Relaxed structures: P-421c Pd4Se(100) on R-3c GaF3(10-11)

3 cells of Pd4Se(100) on 4 of GaF3(10-11), with [010] along [1-10-1]; the film is strained by +4.2% and −4.5% in the plane and +0.5% along its normal. The learned potential PET-MAD placed the film on the substrate, for up to three pairs of terminations. DFT then relaxed up to 6 Å on each side of the interface, with the rest of the substrate held and the rest of the film rigid, and the same atoms of each slab alone.

The strained slab of P-421c Pd4Se(100) alone (60 Pd and 15 Se atoms), relaxed in r2SCAN+rVV10:
75
Lattice="2.4146 4.6111 0 -14.4874 9.2223 0 0 0 25.92" pbc="T T F"
Pd -1.434 4.774 6.621
Pd -6.266 7.849 6.622
Pd -11.093 10.922 6.622
Se -1.334 2.555 7.432
Se -6.162 5.63 7.433
Se -10.994 8.703 7.432
Pd 0.972 1.974 7.907
Pd -3.856 5.049 7.907
Pd -8.687 8.123 7.907
Pd 1.028 4.848 8.099
Pd -3.801 7.922 8.098
Pd -8.63 10.995 8.098
Pd -1.211 6.847 8.191
Pd -6.039 9.922 8.191
Pd -10.87 12.995 8.191
Pd -1.507 4.181 9.334
Pd -6.336 7.256 9.334
Pd -11.166 10.329 9.334
Pd 0.954 3.272 10.256
Pd -3.876 6.347 10.256
Pd -8.705 9.421 10.256
Pd -4.125 3.617 10.357
Pd -8.954 6.691 10.357
Pd -13.783 9.765 10.357
Pd -1.81 1.582 10.518
Pd -6.639 4.657 10.518
Pd -11.468 7.73 10.517
Se -1.704 5.936 11.241
Se -6.533 9.01 11.242
Se -11.362 12.084 11.242
Pd -0.98 3.709 12.082
Pd -5.809 6.784 12.082
Pd -10.638 9.857 12.082
Pd -3.491 4.852 12.623
Pd -8.32 7.926 12.623
Pd -13.149 11 12.623
Pd 1.597 4.614 12.814
Pd -3.232 7.688 12.814
Pd -8.061 10.762 12.814
Pd -3.026 2.07 13.346
Pd -7.855 5.144 13.346
Pd -12.684 8.218 13.346
Se -0.665 2.188 13.958
Se -5.494 5.262 13.958
Se -10.323 8.336 13.958
Pd -1.586 4.502 14.726
Pd -6.415 7.576 14.726
Pd -11.244 10.65 14.726
Pd 0.923 3.44 15.3
Pd -3.906 6.514 15.3
Pd -8.735 9.589 15.3
Pd -4.122 3.631 15.404
Pd -8.951 6.705 15.404
Pd -13.78 9.779 15.404
Pd -1.884 1.699 15.975
Pd -6.713 4.773 15.975
Pd -11.542 7.847 15.975
Se -1.881 6.058 16.592
Se -6.71 9.132 16.592
Se -11.539 12.206 16.592
Pd -0.95 3.916 17.544
Pd -5.779 6.99 17.544
Pd -10.608 10.064 17.544
Pd -3.607 4.952 17.856
Pd -8.436 8.026 17.856
Pd -13.266 11.1 17.856
Pd 1.605 4.681 18.037
Pd -3.224 7.755 18.037
Pd -8.053 10.829 18.037
Pd -2.994 2.214 18.466
Pd -7.823 5.288 18.466
Pd -12.652 8.362 18.466
Se -0.712 2.175 19.279
Se -5.541 5.249 19.279
Se -10.37 8.323 19.279

The interface (120 F, 40 Ga, 60 Pd and 15 Se atoms), relaxed in r2SCAN+rVV10:
235
Lattice="2.4146 4.6111 0 -14.4874 9.2223 0 0 0 50.4" pbc="T T F"
F -6.535 5.217 7.696
F -13.779 9.829 7.696
Ga -6.775 5.317 9.399
Ga -14.019 9.928 9.399
F 1.196 4.603 9.737
F -6.047 9.214 9.737
F -0.136 2.316 10.122
F -7.38 6.927 10.122
F -5.058 5.681 10.184
F -3.634 8.214 10.243
F -12.302 10.292 10.184
F -10.877 12.825 10.243
F -1.465 4.766 10.402
F -8.709 9.377 10.402
Ga -0.023 4.039 11.091
Ga -7.267 8.65 11.091
Ga -4.772 4.266 11.394
Ga -12.016 8.877 11.394
F -3.421 3.081 11.636
F -10.665 7.692 11.636
F 1.505 3.166 11.849
F -5.738 7.777 11.849
F 0.546 5.57 12.187
F -6.698 10.181 12.187
F -4.069 5.659 12.421
F -11.313 10.271 12.421
F -0.931 3.373 12.654
F -8.175 7.984 12.654
F -3.339 8.211 12.842
F -10.583 12.822 12.842
Ga -2.41 2.424 13.217
Ga -9.653 7.035 13.217
Ga -4.846 7.14 13.329
Ga -12.09 11.751 13.329
F -6.356 6.063 13.737
F -1.555 6.138 13.741
F -13.6 10.675 13.737
F -8.799 10.75 13.741
F -2.999 3.95 14.205
F -10.242 8.561 14.205
F 1.718 3.968 14.315
F -5.525 8.579 14.315
F -1.536 1.827 14.812
F -8.78 6.438 14.812
F -3.95 6.438 14.812
F -11.194 11.049 14.812
Ga 0 0.818 15.266
Ga -7.244 5.429 15.266
Ga -2.415 5.429 15.266
Ga -9.658 10.04 15.266
F -5.708 4.42 15.72
F -0.879 4.42 15.72
F -12.951 9.031 15.72
F -8.122 9.031 15.72
F 0.657 2.287 16.263
F -6.586 6.898 16.263
F -1.757 6.898 16.263
F -9.001 11.509 16.263
F -3.293 4.765 16.806
F 1.536 4.765 16.806
F -10.537 9.376 16.806
F -5.708 9.376 16.806
Ga -4.829 3.756 17.26
Ga 0 3.756 17.26
Ga -12.073 8.367 17.26
Ga -7.244 8.367 17.26
F -1.536 2.747 17.714
F -8.78 7.358 17.714
F -3.95 7.358 17.714
F -11.194 11.969 17.714
F -5.486 5.225 18.256
F -0.657 5.225 18.256
F -12.73 9.836 18.256
F -7.901 9.836 18.256
F -3.95 3.091 18.799
F 0.879 3.091 18.799
F -11.194 7.702 18.799
F -6.365 7.702 18.799
Ga -2.415 2.082 19.253
Ga -9.658 6.694 19.253
Ga -4.829 6.694 19.253
Ga -12.073 11.305 19.253
F -0.879 1.074 19.707
F -8.122 5.685 19.707
F -3.293 5.685 19.707
F -10.537 10.296 19.707
F -1.757 3.551 20.249
F -9.001 8.162 20.249
F -4.172 8.162 20.249
F -11.415 12.774 20.249
F -5.708 6.029 20.792
F -0.879 6.029 20.792
F -12.951 10.64 20.792
F -8.122 10.64 20.792
Ga 0 0.409 21.246
Ga -7.244 5.02 21.246
Ga -2.415 5.02 21.246
Ga -9.658 9.631 21.246
F -3.95 4.011 21.7
F 0.879 4.011 21.7
F -11.194 8.623 21.7
F -6.365 8.623 21.7
F -0.657 1.878 22.243
F -7.901 6.489 22.243
F -3.072 6.489 22.243
F -10.316 11.1 22.243
F -6.365 4.356 22.785
F -1.536 4.356 22.785
F -13.609 8.967 22.785
F -8.78 8.967 22.785
Ga -4.829 3.347 23.239
Ga 0 3.347 23.239
Ga -12.073 7.958 23.239
Ga -7.244 7.958 23.239
F -3.278 2.339 23.645
F -10.583 6.924 23.748
F -5.704 6.975 23.724
F -12.968 11.571 23.763
F -4.183 4.827 24.221
F 0.676 4.811 24.229
F -11.451 9.433 24.228
F -6.595 9.43 24.225
F -8.137 7.289 24.745
F -0.893 2.707 24.772
F -3.262 7.266 24.767
F -10.581 11.945 24.784
Ga -2.42 1.687 25.173
Ga -9.638 6.258 25.261
Ga -4.82 6.316 25.261
Ga -12.051 10.88 25.27
F -1.502 5.256 25.635
F -6.294 5.25 25.699
F -8.678 9.811 25.838
F -13.655 9.976 25.781
F -3.092 3.126 26.19
F -10.291 7.716 26.247
F -5.403 7.804 26.274
F -12.803 12.304 26.34
F -1.59 1.024 26.724
F -3.862 5.617 26.726
F -11.127 10.158 26.699
F -8.679 5.701 26.762
Ga -2.368 4.573 27.149
Ga 2.295 4.601 27.185
Ga -7.177 4.693 27.297
Ga -9.613 9.095 27.331
F -13.012 8.332 27.613
F -0.965 3.662 27.876
F -3.416 8.036 27.886
F -6.242 6.027 28.149
F -8.31 8.237 28.247
F -1.747 6.035 28.302
F -9.227 10.675 28.34
F -3.427 4.055 28.685
F -10.817 8.456 28.69
F -0.38 0.368 28.904
F -5.702 8.953 28.859
F -11.855 11.225 29.108
Ga -10.127 12.088 29.214
Ga -2.365 7.495 29.332
Pd -5.829 7.154 29.965
Pd -1.152 4.254 30.094
Pd -11.059 9.735 30.54
Pd -8.192 8.164 30.756
Pd -8.662 10.955 31.194
Pd 1.283 4.651 31.331
Pd -3.633 4.996 31.3
Pd -6.009 9.963 31.313
Pd -13.282 11.102 31.297
Pd -1.123 6.729 31.434
Pd -3.617 7.776 31.39
Se -1.109 2.408 31.537
Pd -10.715 12.793 31.491
Se -5.997 5.536 31.581
Se -10.091 8.311 32.128
Pd -1.337 4.43 32.841
Pd -6.159 7.657 32.758
Pd -11.079 10.6 32.988
Pd -8.472 9.538 33.535
Pd 1.064 3.297 33.645
Pd -8.669 6.73 33.635
Pd -3.902 3.616 33.694
Pd -3.763 6.383 33.683
Pd -13.618 9.759 33.671
Pd -1.617 1.624 33.894
Pd -6.41 4.767 33.95
Pd -11.351 7.749 34.136
Se -1.594 6.051 34.728
Se -6.384 9.131 34.741
Se -11.318 12.221 34.778
Pd -0.836 3.781 35.532
Pd -5.647 6.889 35.536
Pd -10.407 9.943 35.558
Pd -3.333 4.887 36.06
Pd -8.163 7.961 36.06
Pd -12.992 11.035 36.06
Pd 1.755 4.649 36.251
Pd -3.075 7.723 36.251
Pd -7.904 10.797 36.251
Pd -2.869 2.105 36.782
Pd -7.698 5.179 36.782
Pd -12.527 8.253 36.782
Se -0.508 2.223 37.395
Se -5.337 5.297 37.395
Se -10.166 8.371 37.395
Pd -1.429 4.537 38.162
Pd -6.258 7.611 38.162
Pd -11.087 10.685 38.162
Pd 1.081 3.475 38.737
Pd -3.748 6.549 38.737
Pd -8.578 9.623 38.737
Pd -3.965 3.666 38.84
Pd -8.794 6.74 38.84
Pd -13.623 9.814 38.84
Pd -1.727 1.734 39.412
Pd -6.556 4.808 39.412
Pd -11.385 7.882 39.412
Se -1.723 6.092 40.028
Se -6.552 9.166 40.028
Se -11.381 12.24 40.028
Pd -0.792 3.951 40.98
Pd -5.621 7.025 40.98
Pd -10.451 10.099 40.98
Pd -3.45 4.987 41.293
Pd -8.279 8.061 41.293
Pd -13.108 11.135 41.293
Pd 1.763 4.716 41.474
Pd -3.067 7.79 41.474
Pd -7.896 10.864 41.474
Pd -2.837 2.249 41.902
Pd -7.666 5.323 41.902
Pd -12.495 8.397 41.902
Se -0.554 2.209 42.716
Se -5.384 5.284 42.716
Se -10.213 8.358 42.716

The interface (120 F, 40 Ga, 60 Pd and 15 Se atoms), relaxed in r2SCAN+rVV10:
235
Lattice="2.4146 4.6111 0 -14.4874 9.2223 0 0 0 48" pbc="T T F"
F 0.577 1.336 6.562
F -6.667 5.947 6.562
Ga -0.072 1.169 8.129
Ga -7.316 5.78 8.129
F -4.763 3.894 8.172
F -12.007 8.505 8.172
F 0.918 4.688 8.268
F -6.326 9.299 8.268
F -0.718 2.734 8.785
F -7.961 7.345 8.785
F -1.549 5.197 9.395
F -8.793 9.808 9.395
F -6.376 5.26 9.584
F -13.619 9.871 9.584
Ga -4.727 4.195 9.881
Ga -0.146 4.242 9.861
Ga -11.971 8.806 9.881
Ga -7.39 8.853 9.861
F -3.267 3.163 10.334
F 1.448 3.202 10.33
F -10.51 7.774 10.334
F -5.795 7.813 10.33
F 0.689 5.649 10.844
F -4.145 5.708 10.759
F -11.389 10.319 10.759
F -6.555 10.261 10.844
F -3.293 8.05 11.271
F -10.537 12.661 11.271
F -0.871 3.473 11.427
F -8.114 8.084 11.427
Ga -4.856 7.12 11.827
Ga -12.099 11.731 11.827
Ga -2.409 2.486 11.853
Ga -9.653 7.097 11.853
F -6.334 6.062 12.296
F -1.524 6.102 12.31
F -13.578 10.673 12.296
F -8.768 10.713 12.31
F -3.082 3.969 12.834
F 1.774 3.966 12.829
F -10.326 8.58 12.834
F -5.469 8.577 12.829
F -1.536 1.827 13.373
F -8.78 6.438 13.373
F -3.95 6.438 13.373
F -11.194 11.049 13.373
Ga 0 0.818 13.827
Ga -7.244 5.429 13.827
Ga -2.415 5.429 13.827
Ga -9.658 10.04 13.827
F -5.708 4.42 14.281
F -0.879 4.42 14.281
F -12.951 9.031 14.281
F -8.122 9.031 14.281
F 0.657 2.287 14.824
F -6.586 6.898 14.824
F -1.757 6.898 14.824
F -9.001 11.509 14.824
F -3.293 4.765 15.367
F 1.536 4.765 15.367
F -10.537 9.376 15.367
F -5.708 9.376 15.367
Ga -4.829 3.756 15.82
Ga 0 3.756 15.82
Ga -12.073 8.367 15.82
Ga -7.244 8.367 15.82
F -1.536 2.747 16.274
F -8.78 7.358 16.274
F -3.95 7.358 16.274
F -11.194 11.969 16.274
F -5.486 5.225 16.817
F -0.657 5.225 16.817
F -12.73 9.836 16.817
F -7.901 9.836 16.817
F -3.95 3.091 17.36
F 0.879 3.091 17.36
F -11.194 7.702 17.36
F -6.365 7.702 17.36
Ga -2.415 2.082 17.814
Ga -9.658 6.694 17.814
Ga -4.829 6.694 17.814
Ga -12.073 11.305 17.814
F -0.879 1.074 18.268
F -8.122 5.685 18.268
F -3.293 5.685 18.268
F -10.537 10.296 18.268
F -1.757 3.551 18.81
F -9.001 8.162 18.81
F -4.172 8.162 18.81
F -11.415 12.774 18.81
F -5.708 6.029 19.353
F -0.879 6.029 19.353
F -12.951 10.64 19.353
F -8.122 10.64 19.353
Ga 0 0.409 19.807
Ga -7.244 5.02 19.807
Ga -2.415 5.02 19.807
Ga -9.658 9.631 19.807
F -3.95 4.011 20.261
F 0.879 4.011 20.261
F -11.194 8.623 20.261
F -6.365 8.623 20.261
F -0.657 1.878 20.803
F -7.901 6.489 20.803
F -3.072 6.489 20.803
F -10.316 11.1 20.803
F -6.365 4.356 21.346
F -1.536 4.356 21.346
F -13.609 8.967 21.346
F -8.78 8.967 21.346
Ga -4.829 3.347 21.8
Ga 0 3.347 21.8
Ga -12.073 7.958 21.8
Ga -7.244 7.958 21.8
F -12.946 11.571 22.214
F -3.316 2.326 22.261
F -10.592 6.926 22.331
F -5.716 6.984 22.35
F -4.191 4.83 22.771
F 0.662 4.81 22.793
F -11.418 9.43 22.767
F -6.639 9.428 22.825
F -0.883 2.667 23.311
F -8.157 7.293 23.323
F -3.298 7.342 23.347
F -10.588 11.95 23.319
Ga -12.084 10.897 23.732
Ga -2.426 1.673 23.785
Ga -4.756 6.269 23.845
Ga -9.663 6.284 23.863
F -13.673 9.954 24.157
F -1.452 5.221 24.307
F -6.351 5.386 24.322
F -8.746 9.894 24.439
F -3.005 3.118 24.804
F -12.869 12.299 24.795
F -10.294 7.748 24.858
F -5.437 7.686 24.965
F -11.224 10.249 25.235
F -1.531 1.01 25.323
F -8.726 5.583 25.348
F -3.78 5.574 25.269
Ga 2.362 4.561 25.594
Ga -7.183 4.587 25.782
Ga -2.257 4.499 25.887
Ga -9.753 9.242 25.901
F -10.576 12.824 25.911
F -5.51 3.789 26.094
F -0.8 3.572 26.479
F -8.521 8.297 26.835
F -1.755 6.023 26.928
F -9.316 10.765 27.009
F 0.086 0.572 27.285
F -3.266 3.858 27.341
F -11.046 8.785 27.264
F -7.284 5.134 27.467
F -4.328 6.782 27.497
Ga -2.603 7.507 27.717
F -11.966 11.633 27.671
Ga -10.225 12.275 27.701
Pd -0.147 2.379 28.555
Pd -5.045 5.255 28.955
Pd -9.492 8.392 28.962
Pd -12.388 10.739 29.937
Pd -2.474 1.855 29.99
Pd -2.605 4.634 29.998
Se -0.262 4.11 30.097
Pd 2.18 4.433 30.143
Pd -7.503 4.972 30.123
Pd -7.296 7.69 30.117
Pd -12.211 7.956 30.06
Pd -2.557 7.446 30.179
Pd -7.66 10.493 30.17
Se -4.995 7.223 30.427
Se -10.093 10.207 30.426
Pd -0.105 2.147 31.529
Pd -9.718 8.132 31.637
Pd -4.931 5.146 31.687
Pd -2.563 3.193 32.353
Pd -2.381 5.954 32.41
Pd -7.389 6.282 32.447
Pd -7.216 9.077 32.445
Pd -12.229 9.411 32.352
Pd -12.088 12.174 32.398
Pd 0.13 4.891 32.592
Pd -9.568 11.063 32.716
Pd -4.701 7.982 32.755
Se 0.081 0.512 33.442
Se -4.676 3.49 33.496
Se -9.545 6.613 33.517
Pd -0.657 2.77 34.247
Pd -5.482 5.783 34.309
Pd -10.354 8.882 34.267
Pd -2.97 4.709 34.795
Pd -7.799 7.783 34.795
Pd -12.629 10.857 34.795
Pd -0.815 6.484 34.986
Pd -5.644 9.558 34.986
Pd -10.473 12.632 34.986
Pd 1.394 4.416 35.518
Pd -3.435 7.49 35.518
Pd -8.264 10.565 35.518
Se -0.967 4.299 36.13
Se -5.796 7.373 36.13
Se -10.625 10.447 36.13
Pd -0.046 1.985 36.898
Pd -4.875 5.059 36.898
Pd -9.704 8.133 36.898
Pd -2.555 3.046 37.473
Pd -7.384 6.12 37.473
Pd -12.214 9.194 37.473
Pd -2.339 5.93 37.576
Pd -7.168 9.004 37.576
Pd -11.997 12.078 37.576
Pd 0.252 4.787 38.148
Pd -4.577 7.862 38.148
Pd -9.406 10.936 38.148
Se -4.581 3.503 38.764
Se -9.41 6.577 38.764
Se -14.239 9.652 38.764
Pd -0.682 2.571 39.716
Pd -5.511 5.645 39.716
Pd -10.34 8.719 39.716
Pd -2.854 4.609 40.029
Pd -7.683 7.683 40.029
Pd -12.512 10.757 40.029
Pd -0.823 6.417 40.209
Pd -5.652 9.491 40.209
Pd -10.481 12.565 40.209
Pd 1.362 4.273 40.638
Pd -3.467 7.347 40.638
Pd -8.296 10.421 40.638
Se -0.92 4.312 41.452
Se -5.749 7.386 41.452
Se -10.578 10.46 41.452
